Relaxed structures: HfIr on amorphous HfSiO4

The learned potential PET-MAD made the oxide and the electrode by melting and quenching. DFT then relaxed the atoms toward forces of 0.1 eV/Å.

A periodic stack of oxide and electrode (Hf52Ir33O76Si19), relaxed in r2SCAN:
180
Lattice="10.5 0 0 0 10.5 0 0 0 26.002" pbc="T T T"
O 5.106 3.301 0.119
Si 6.709 3.547 0.245
Si 3.645 3.979 0.239
O 7.883 7.482 0.305
O 3.033 8.217 0.377
Si 2.534 9.774 0.401
O 3.674 5.585 0.481
O 5.606 7.358 0.844
O 10.32 6.143 0.919
O 6.318 10.384 0.856
Si 3.991 7.066 1.082
Si 9.916 10.336 1.06
O 1.088 10.051 1.195
O 3.611 0.125 1.297
O 2.979 3.274 1.554
O 7.441 3.32 1.651
O 9.935 1.292 1.788
Hf 7.161 8.607 1.846
O 9.027 9.275 1.852
Si 5.114 0.246 1.97
O 0.232 3.5 2.291
O 5.189 1.643 2.732
Hf 0.178 5.422 2.738
O 3.744 7.083 2.651
Hf 1.141 1.494 2.922
Hf 8.811 2.858 2.956
O 5.427 9.542 3.049
Si 3.132 3.83 3.06
O 2.144 5.068 3.264
O 8.01 0.992 3.393
O 7.123 7.576 3.49
O 4.533 4.168 3.737
O 2.664 2.501 3.907
O 9.162 4.814 3.866
O 1.18 10.472 4.071
O 0.905 6.827 4.297
O 10.424 2.164 4.435
Hf 3.111 6.577 4.463
Hf 4.706 2.178 4.606
Si 7.673 1.246 4.919
O 7.773 2.915 4.934
O 3.036 8.53 4.898
Si 7.524 7.492 5.032
O 3.725 0.469 5.126
O 9.097 7.826 5.065
Hf 4.985 9.24 5.166
O 6.184 0.806 5.322
O 4.915 7.078 5.374
O 7.205 6.004 5.625
Si 10.472 7.191 5.57
Hf 2.041 9.998 5.784
O 8.832 0.692 5.946
O 6.875 8.718 5.939
Si 10.165 1.65 5.954
Hf 8.581 4.561 6.106
O 5.167 3.338 6.209
O 3.106 5.355 6.178
O 0.722 8.385 6.424
O 10.132 5.878 6.462
Hf 5.301 5.398 6.6
O 0.898 0.972 6.755
O 9.802 2.989 6.802
Ir 4.21 10.418 7.752
Hf 5.715 2.345 7.975
Hf 2.345 4.83 8.044
Hf 6.759 9.459 7.996
Ir 7.197 4.564 8.506
Hf 0.488 8.412 8.507
Hf 9.128 2.718 8.794
Hf 3.817 8.087 8.772
Hf 1.621 1.123 8.925
Ir 4.553 5.559 9.238
Ir 3.637 2.859 9.445
Ir 6.618 7.258 9.367
Hf 9.227 5.884 9.586
Ir 7.325 0.982 9.787
Ir 9.814 10.257 9.782
Ir 1.561 6.575 9.913
Ir 0.818 3.603 10.034
Hf 4.623 0.373 10.427
Ir 2.172 9.391 10.417
Hf 5.866 3.753 10.855
Hf 7.457 9.126 11.001
Ir 8.551 3.669 11.2
Hf 2.954 4.694 11.514
Hf 4.74 7.394 11.639
Hf 10.447 8.291 11.648
Hf 10.411 1.502 11.677
Ir 2.567 1.885 11.72
Ir 8.33 6.587 11.99
Ir 6.802 1.698 12.237
Hf 0.022 5.006 12.342
Ir 2.126 7.242 12.603
Ir 5.538 9.658 12.746
Hf 2.854 10.01 12.947
Ir 4.999 5.264 13.387
Ir 8.581 9.155 13.407
Hf 4.526 2.454 13.549
Hf 7.564 4.532 13.687
Ir 8.935 2.151 13.761
Ir 1.278 2.211 14.08
Ir 1.944 4.982 14.16
Hf 6.574 7.63 14.541
Hf 6.99 0.517 14.646
Hf 9.709 7.028 14.582
Hf 10.316 0.106 14.839
Hf 3.558 6.883 14.947
Ir 9.983 4.29 14.952
Ir 1.736 8.748 14.979
Ir 4.548 9.52 15.219
Ir 3.167 3.439 15.815
Hf 2.771 0.825 16.002
Hf 5.545 4.734 16.141
Ir 5.527 2.027 16.167
Ir 8.012 5.725 16.395
Hf 8.409 2.746 16.687
Ir 8.39 0.013 16.812
Hf 0.978 5.524 16.806
Ir 0.103 8.24 16.833
Ir 0.669 2.681 17.021
Ir 5.477 7.624 17.009
Ir 3.505 5.816 17.474
Hf 5.511 10.23 17.532
Hf 2.749 8.423 17.621
Hf 8.1 8.047 17.735
Hf 0.249 0.251 18.042
Hf 2.912 3.228 18.449
Ir 2.965 0.312 18.51
O 8.282 3.331 18.707
Si 7.937 5.008 18.689
Hf 10.174 3.133 19.502
O 8.849 7.833 19.545
O 6.674 5.166 19.718
O 9.96 1.008 19.765
O 9.332 5.296 19.905
O 1.55 2.709 20.159
O 3.755 3.627 20.46
Si 9.518 6.845 20.61
O 7.563 0.355 20.678
O 5.924 2.379 20.915
Si 9.035 0.894 21.109
O 0.554 7.022 21.14
Hf 5.674 4.329 21.168
Si 2.589 2.955 21.404
Si 6.314 0.975 21.538
O 9.097 2.507 21.508
O 5.093 10.441 21.695
O 8.713 7.245 21.981
O 6.103 7.58 22.191
O 2.978 1.67 22.309
O 1.775 4.036 22.286
O 4.474 5.541 22.288
O 9.623 10.496 22.282
O 7.045 4.257 22.63
O 1.636 9.624 22.573
Hf 1.412 7.602 22.835
Si 7.527 7.774 22.934
O 3.519 7.968 22.937
O 7.065 1.331 23.002
Si 4.818 6.939 22.977
Hf 3.563 10.341 22.974
Hf 8.336 3.11 23.396
O 7.475 9.194 23.733
Hf 0.244 0.006 23.893
O 0.062 2.077 23.924
Hf 1.019 3.891 24.043
O 1.041 6.017 24.111
O 7.76 6.683 24.15
O 10.493 8.287 24.175
O 9.512 4.545 24.321
O 4.944 0.068 24.42
O 5.302 6.822 24.527
Hf 6.803 0.269 24.741
O 2.234 10.35 24.912
O 2.651 3.592 25.061
Hf 9.726 6.533 25.083
O 7.377 2.462 25.185
Si 6.628 6.66 25.516
O 9.442 10.488 25.518
O 6.911 5.096 25.874

A periodic stack of oxide and electrode (Hf52Ir33O76Si19), relaxed in r2SCAN:
180
Lattice="10.5 0 0 0 10.5 0 0 0 26.2383" pbc="T T T"
O 0.161 6.613 0.003
Si 9.053 6.599 0.183
O 5.884 1.138 0.272
Si 3.932 5.704 0.28
Hf 5.486 3.274 0.407
O 8.643 8.223 0.483
O 3.637 0.109 0.712
O 9.136 0.684 0.782
Si 1.48 7.122 0.762
O 5.079 6.52 1.044
O 5.74 9.032 0.974
O 3.464 4.388 1.133
O 1.422 8.695 1.196
Si 5.157 0.033 1.266
Hf 1.849 0.285 1.496
O 8.664 6.019 1.672
Si 5.354 7.783 1.988
O 0.14 3.99 2.067
O 5.817 3.984 2.198
O 1.759 6.377 2.204
Si 9.089 0.82 2.409
Hf 1.969 3.995 2.53
Hf 8.418 8.129 2.544
O 2.162 1.961 2.672
O 5.329 0.321 2.824
O 8.188 10.031 2.84
O 0.123 0.43 2.881
O 8.632 2.264 2.907
O 4.075 8.138 2.879
Hf 8.857 4.268 3.006
O 6.627 7.568 2.957
O 2.622 9.967 3.25
Hf 2.091 7.97 3.502
O 10.076 7.913 3.673
Si 5.719 4.268 3.846
O 7.268 4.431 4.24
O 4.908 2.989 4.38
O 2.098 4.364 4.408
O 4.953 5.644 4.357
Hf 1.482 0.77 4.49
Hf 4.651 9.949 4.473
O 9.759 5.029 4.589
O 2.832 7.028 4.997
O 1.12 9.283 5.079
Si 10.234 8.438 5.238
O 3.295 0.725 5.323
O 5.065 8.22 5.415
Si 4.386 6.724 5.458
O 0.982 2.317 5.559
O 5.813 0.457 5.764
Si 1.732 3.735 5.854
O 9.112 9.345 5.885
Si 10.062 5.545 6.08
O 0.005 7.101 6.081
Hf 4.59 2.181 6.186
O 3.103 3.538 6.679
O 0.787 4.712 6.714
O 5.768 3.69 6.866
O 4.522 6.221 7.02
O 8.846 5.46 7.169
Hf 6.368 0.178 7.729
Hf 7.559 3.872 7.655
Hf 9.406 9.669 7.894
Hf 4.263 4.283 8.432
Ir 8.655 1.547 8.518
Hf 5.406 7.177 8.685
Ir 4.536 1.503 8.96
Hf 8.786 6.643 9.083
Hf 1.97 0.545 9.415
Ir 7.367 8.998 9.539
Ir 0.386 8.568 9.582
Ir 6.746 5.083 9.708
Ir 2.932 8.135 9.657
Hf 10.198 3.07 10.276
Ir 2.324 3.274 10.259
Hf 6.991 1.76 10.369
Hf 4.876 9.755 10.578
Hf 1.531 5.765 10.719
Ir 4.955 3.382 10.947
Ir 4.469 6.06 10.905
Hf 9.567 10.482 11.04
Ir 9.324 5.329 11.279
Ir 3.558 1.222 11.528
Hf 6.682 7.298 11.649
Ir 9.249 7.987 11.738
Hf 2.002 9.069 11.888
Ir 1.027 1.325 11.988
Ir 7.057 10.01 12.245
Hf 7.043 4.212 12.282
Ir 8.859 2.208 12.665
Ir 0.743 3.991 12.899
Ir 4.428 8.432 13.01
Hf 5.643 1.581 13.108
Hf 3.313 3.748 13.08
Ir 2.675 6.373 13.157
Hf 0.152 6.625 13.533
Ir 0.165 9.652 13.734
Ir 7.947 6.155 13.825
Ir 3.386 0.522 14.088
Hf 8.296 8.634 14.262
Hf 5.189 6.199 14.374
Ir 6.415 3.837 14.734
Hf 9.364 3.971 14.735
Hf 8.137 1.155 14.919
Hf 1.017 1.464 14.904
Hf 2.26 8.661 14.986
Hf 5.455 9.616 15.153
Ir 3.246 2.978 15.627
Hf 2.128 5.451 15.814
Ir 5.62 1.63 15.991
Ir 10.178 7.136 16.096
Ir 9.433 9.754 16.324
Hf 7.63 5.941 16.602
Ir 3.19 0.274 16.791
Ir 4.867 6.811 16.81
Ir 7.087 8.584 16.885
Ir 9.933 1.805 17.124
Ir 7.609 3.256 17.058
Hf 5.024 4.225 17.177
Ir 10.098 4.535 17.243
Ir 2.411 7.638 17.685
Hf 7.423 0.547 17.82
Hf 1.689 2.831 17.79
Hf 0.954 9.943 17.767
Si 4.624 1.539 18.071
Hf 4.74 9.194 18.166
Hf 0.445 6.374 18.671
O 4.572 3.009 18.982
O 5.686 0.727 19.226
Hf 8.993 3.006 19.251
O 1.75 2.684 19.778
Si 3.291 7.433 19.81
O 4.334 8.797 20.141
O 4.246 6.145 20.342
O 0.979 5.728 20.497
O 7.315 2.643 20.674
Hf 5.279 2.265 20.792
O 3.669 1.115 21.175
O 9.861 2.167 21.218
O 2.567 7.822 21.358
Hf 1.379 1.999 21.505
Si 4.733 5.491 21.713
Hf 3.582 9.756 21.848
O 4.414 3.883 21.866
Si 0.624 5.233 21.965
O 1.546 10.435 22.049
O 9.514 5.231 22.104
O 6.245 5.647 22.172
O 8.004 10.331 22.195
Hf 8.17 1.82 22.308
O 1.545 3.919 22.389
O 5.467 9.446 22.563
O 6.041 1.651 22.687
O 3.671 6.036 22.937
Si 2.43 7.166 22.85
O 7.723 7.784 22.897
Si 7.052 9.231 22.915
Hf 7.968 5.809 23.149
O 1.092 6.342 23.099
O 0.656 1.716 23.645
O 8.041 3.641 23.563
O 2.546 8.498 23.717
O 3.51 0.267 23.843
Hf 3.383 3.943 23.858
Hf 1.465 10.301 24.041
Hf 5.321 0.772 24.305
O 8.255 1.402 24.527
O 6.884 9.716 24.53
O 10.234 9.531 24.62
O 4.573 2.566 24.826
Si 8.386 2.971 25.012
Si 0.795 2.477 25.086
O 1.938 3.595 25.116
O 8.344 6.036 25.114
O 4.693 4.939 25.299
O 9.91 3.19 25.51
Hf 8.644 10.042 25.535
O 1.273 1.128 25.927
O 2.733 6.686 26.045
O 7.347 3.467 26.122

A periodic stack of oxide and electrode (Hf52Ir33O76Si19), relaxed in r2SCAN:
180
Lattice="10.5 0 0 0 10.5 0 0 0 27.0742" pbc="T T T"
Hf 1.506 8.97 0.135
Si 8.65 8.607 0.246
O 3.571 9.727 0.155
O 1.692 2.784 0.294
Hf 7.568 3.903 0.543
O 8.263 10.193 0.465
O 5.477 7.691 0.567
O 4.058 1.611 0.929
Hf 0.176 4.243 1.111
O 0.998 10.476 1.206
O 7.066 2.026 1.424
O 2.635 7.689 1.404
Si 7.442 0.43 1.633
O 8.366 7.731 1.555
Hf 2.047 1.493 1.829
O 8.767 4.809 1.935
Hf 4.598 8.771 1.914
O 5.965 10.378 2.105
O 0.552 6.113 2.304
O 0.399 2.64 2.494
O 5.538 4.031 2.546
Hf 5.168 2.09 2.664
Si 1.902 6.972 2.702
O 3.273 10.135 2.807
O 8.425 0.315 2.938
Hf 8.886 6.493 3.06
O 3.229 2.534 3.168
O 3.056 6.077 3.401
O 1.366 8.35 3.497
O 5.181 7.786 3.552
O 7.033 6.179 3.828
Hf 5.006 5.491 3.873
Si 2.236 9.665 3.991
O 1.555 0.688 4.16
O 8.583 8.356 4.172
Hf 10.268 2.013 4.322
O 8.445 2.85 4.335
Si 8.488 9.977 4.344
O 5.144 1.64 4.62
O 9.728 5.737 4.783
O 9.617 0.276 5.14
Hf 6.691 7.811 5.148
O 7.026 9.949 5.094
Hf 3.077 2.259 5.187
O 1.109 3.124 5.302
O 3.585 4.272 5.339
O 3.012 9.189 5.3
O 6.146 4.125 5.367
Si 7.508 3.281 5.568
O 5.038 6.449 5.795
Si 9.036 5.682 6.233
O 1.737 6.966 6.18
Hf 1.817 4.919 6.32
Hf 5.71 0.464 6.405
O 7.915 6.821 6.426
O 3.695 0.843 6.497
O 7.222 1.972 6.525
O 8.473 4.167 6.561
Hf 3.557 7.784 6.586
O 5.533 8.807 6.697
Hf 4.935 4.761 7.105
O 10.335 5.639 7.289
Hf 0.853 7.457 8.109
Hf 2.861 0.575 8.368
Hf 8.005 2.139 8.543
Ir 2.38 3.202 8.458
Ir 3.059 5.753 8.732
Ir 9.646 9.407 8.723
Hf 5.761 8.479 8.829
Hf 10.46 4.327 9.008
Ir 5.828 0.695 9.117
Ir 0.135 1.543 9.094
Ir 3.081 8.574 9.178
Ir 5.946 5.729 9.309
Ir 8.027 4.413 9.859
Hf 4.911 3.09 10.008
Hf 8.885 7.085 10.219
Hf 7.936 10.148 10.492
Ir 1.323 6.824 10.638
Ir 2.422 1.6 10.732
Hf 0.71 9.705 10.758
Hf 4.107 6.775 11.027
Hf 2.204 4.207 11.101
Hf 4.272 10.166 11.245
Ir 6.614 7.891 11.335
Ir 7.106 2.159 11.381
Hf 9.841 2.322 11.522
Ir 10.11 5.005 11.665
Hf 6.826 4.821 12.167
Ir 10.129 7.741 12.542
Ir 2.546 8.603 12.536
Ir 6.458 10.293 12.734
Ir 9.421 10.394 12.709
Ir 4.607 1.892 12.775
Ir 4.227 4.794 12.879
Hf 1.994 1.12 13.256
Hf 1.902 6.222 13.457
Ir 8.061 6.7 13.639
Ir 1.557 3.579 13.746
Hf 5.421 7.152 13.843
Hf 7.126 2.041 14.161
Hf 9.561 4.514 14.288
Ir 9.896 1.758 14.44
Hf 0.583 9.238 14.479
Hf 4.426 10.176 14.545
Hf 7.713 9.252 14.775
Ir 6.481 4.566 14.962
Hf 4.085 3.033 15.079
Ir 2.931 7.825 15.327
Ir 0.066 6.795 15.469
Ir 2.127 0.151 16.077
Ir 2.103 5.079 16.147
Hf 1.228 2.616 16.349
Ir 5.458 8.348 16.265
Hf 7.793 6.5 16.367
Ir 6.454 0.657 16.494
Ir 9.025 3.585 16.671
Hf 9.099 0.884 16.76
Hf 4.517 5.901 16.763
Ir 9.417 8.751 16.907
Hf 6.396 3.227 17.253
Hf 1.522 8.323 17.329
Hf 4.101 0.889 17.555
Hf 0.111 5.332 17.699
Ir 3.806 3.386 17.853
Hf 7.155 9.139 18.155
Ir 6.283 6.671 18.456
O 0.239 4.983 19.95
O 7.01 9.515 20.205
O 2.826 4.041 20.263
O 8.312 6.421 20.411
Hf 4.353 2.737 20.516
O 8.528 3.723 20.525
Si 9.241 5.148 20.734
O 5.069 0.828 20.913
Si 1.557 4.669 21.007
O 5.997 3.543 21.093
Si 6.532 0.205 21.27
O 7.612 1.412 21.298
Si 7.466 3.008 21.514
Hf 7.285 7.804 21.529
O 1.867 6.12 21.627
O 1.146 3.558 22.109
O 9.709 5.278 22.254
O 5.738 6.994 22.406
O 6.82 9.689 22.551
O 2.127 8.48 22.772
O 8.672 7.582 22.932
O 1.802 1.179 23.033
O 3.619 3.04 22.99
O 7.777 3.431 23.043
Si 1.989 6.91 23.042
Si 1.99 2.757 23.242
Si 9.529 6.311 23.478
O 3.409 6.331 23.705
Si 5.038 6.364 23.731
O 5.935 1.365 23.838
O 5.756 4.844 23.865
O 0.587 6.625 23.905
Hf 2.614 10.063 23.863
O 4.481 9.447 24.124
Si 7.345 4.35 24.297
O 8.486 5.496 24.498
Hf 6.194 10.092 24.528
Hf 4.833 2.852 24.622
O 1.545 3.316 24.699
O 5.573 7.091 25.068
O 3.627 1.264 25.373
O 1.612 9.564 25.369
O 6.849 3.415 25.54
O 3.75 3.929 25.943
Si 2.149 3.819 26.14
O 7.561 8.21 26.111
O 5.821 0.319 26.381
Si 6.387 7.086 26.482
Si 4.269 0.588 26.723
O 1.334 5.087 26.748
O 9.324 3.522 26.95
O 6.943 5.66 26.928
O 10.155 8.353 26.87
